Relaxed crystal structures

K2HfF6 (Fm-3m), relaxed in HSE06:
{"group": "Fm-3m", "cell": {"a": 8.729}, "sites": [["K", "8c", 0.25, 0.25, 0.25], ["Hf", "4a", 0, 0, 0], ["F", "24e", 0.2284, 0, 0]]}

Tl2SiF6 (Fm-3m), relaxed in HSE06:
{"group": "Fm-3m", "cell": {"a": 8.645}, "sites": [["Tl", "8c", 0.25, 0.25, 0.25], ["Si", "4a", 0, 0, 0], ["F", "24e", 0.1962, 0, 0]]}

Cs2SiF6 (Fm-3m), relaxed in HSE06:
{"group": "Fm-3m", "cell": {"a": 9.019}, "sites": [["Cs", "8c", 0.25, 0.25, 0.25], ["Si", "4a", 0, 0, 0], ["F", "24e", 0.1883, 0, 0]]}

Ba2ZnF6 (Fm-3m), relaxed in HSE06:
{"group": "Fm-3m", "cell": {"a": 8.192}, "sites": [["Ba", "8c", 0.25, 0.25, 0.25], ["Zn", "4a", 0, 0, 0], ["F", "24e", 0.243, 0, 0]]}

Ba2BeF6 (Fm-3m), relaxed in HSE06:
{"group": "Fm-3m", "cell": {"a": 7.931}, "sites": [["Ba", "8c", 0.25, 0.25, 0.25], ["Be", "4a", 0, 0, 0], ["F", "24e", 0.2217, 0, 0]]}

Ra2ZnF6 (Fm-3m), relaxed in HSE06:
{"group": "Fm-3m", "cell": {"a": 8.374}, "sites": [["Ra", "8c", 0.25, 0.25, 0.25], ["Zn", "4a", 0, 0, 0], ["F", "24e", 0.2392, 0, 0]]}

Ra2MgF6 (Fm-3m), relaxed in HSE06:
{"group": "Fm-3m", "cell": {"a": 8.343}, "sites": [["Ra", "8c", 0.25, 0.25, 0.25], ["Mg", "4a", 0, 0, 0], ["F", "24e", 0.2336, 0, 0]]}

Li2ThF6 (Fm-3m), relaxed in HSE06:
{"group": "Fm-3m", "cell": {"a": 7.261}, "sites": [["Li", "8c", 0.25, 0.25, 0.25], ["Th", "4a", 0, 0, 0], ["F", "24d", 0, 0.25, 0.25]]}

Li2ThF6 (Fm-3m), relaxed in r2SCAN:
{"group": "Fm-3m", "cell": {"a": 7.261}, "sites": [["Li", "8c", 0.25, 0.25, 0.25], ["Th", "4a", 0, 0, 0], ["F", "24d", 0, 0.25, 0.25]]}

Ba2ZnF6 (I4/mmm), relaxed in HSE06:
{"group": "I4/mmm", "cell": {"a": 4.14, "c": 16.182}, "sites": [["Ba", "4e", 0, 0, 0.3479], ["Zn", "2a", 0, 0, 0], ["F", "4c", 0, 0.5, 0], ["F", "4e", 0, 0, 0.1203], ["F", "4d", 0, 0.5, 0.25]]}

Li2ZrF6 (P-31m), relaxed in HSE06:
{"group": "P-31m", "cell": {"a": 4.991, "c": 4.661}, "sites": [["Li", "2d", "1/3", "2/3", 0.5], ["Zr", "1a", 0, 0, 0], ["F", "6k", 0.3265, 0, 0.2556]]}

Ba2ZnF6 (I4/m), relaxed in HSE06:
{"group": "I4/m", "cell": {"a": 5.871, "c": 8.456}, "sites": [["Ba", "4d", 0, 0.5, 0.25], ["Zn", "2a", 0, 0, 0], ["F", "4e", 0, 0, 0.2377], ["F", "8h", 0.1745, 0.2942, 0]]}
